Relaxed point defects in Co2AlSi2 (P-3m1)

Each is one defect in a periodic cell, named by the atoms that it adds and removes. Nearby atoms may have rearranged, and its site needn't be the most stable one. Unless it was free, the lattice is the bulk crystal's, which may come from another functional.

One interstitial Cl atom (Al14ClCo28Si28, net moment 0.9 μB), relaxed in r2SCAN with the lattice free:
71
Lattice="-0.001 0.0375 -9.2427 -7.7956 -6.8108 0.0273 -9.7439 3.4047 -0.0151" pbc="T T T"
Co -9.738 -1.061 -8.552
Co -11.627 -4.483 -8.512
Co -13.697 -1.08 -8.523
Co -5.868 -1.053 -8.546
Co -1.919 -1.075 -8.502
Co -7.832 2.351 -8.523
Cl -7.804 -3.863 -7.841
Si -15.359 -2.392 -7.655
Si -11.675 -2.218 -7.686
Si -3.931 -2.234 -7.679
Si -9.75 1.105 -7.709
Si -5.826 1.189 -7.692
Si -9.973 -5.808 -7.642
Si -7.797 -1.671 -7.599
Co -9.747 3.341 -6.917
Si -13.614 -1.088 -6.26
Si -11.712 -4.479 -6.248
Si -2.01 -1.192 -6.222
Si -9.798 -1.096 -6.246
Si -5.795 -1.091 -6.246
Si -7.741 2.214 -6.237
Si -7.794 -4.694 -5.932
Co -9.708 -5.694 -5.403
Co -15.625 -2.292 -5.419
Co -3.91 -2.255 -5.404
Co -11.692 -2.241 -5.414
Co -9.752 1.177 -5.424
Co -5.829 1.159 -5.425
Co -7.798 -2.139 -5.342
Al -13.632 -3.383 -4.635
Al -9.732 -3.363 -4.649
Al -5.864 -3.371 -4.648
Al -11.71 0.024 -4.636
Al -3.889 0.028 -4.643
Al -7.794 0.053 -4.619
Al -9.745 3.396 -4.44
Co -11.669 -4.514 -3.921
Co -13.667 -1.118 -3.933
Co -9.773 -1.071 -3.913
Co -5.819 -1.085 -3.907
Co -1.974 -1.129 -3.888
Co -7.767 2.29 -3.898
Co -7.798 -4.497 -3.778
Si -11.689 -2.243 -3.06
Si -7.8 -2.205 -3.057
Si -9.755 1.147 -3.05
Si -5.831 1.17 -3.059
Si -9.771 -5.647 -3.019
Si -15.562 -2.232 -3.033
Si -3.913 -2.247 -3.039
Si -13.607 -1.105 -1.66
Si -9.77 -1.07 -1.662
Si -5.832 -1.076 -1.661
Si -7.793 2.328 -1.652
Si -11.716 -4.507 -1.65
Si -1.957 -1.109 -1.634
Si -7.794 -4.498 -1.54
Co -7.799 -2.116 -0.863
Co -9.804 -5.664 -0.778
Co -15.529 -2.257 -0.787
Co -3.886 -2.251 -0.773
Co -11.701 -2.233 -0.793
Co -9.766 1.203 -0.8
Co -5.827 1.183 -0.788
Al -9.724 -3.366 -0.198
Al -5.868 -3.365 -0.19
Al -7.8 0.104 -0.171
Al -7.8 -6.673 -0.093
Al -13.598 -3.404 -0.054
Al -3.919 -0.005 -0.083
Al -11.707 0.019 -0.045
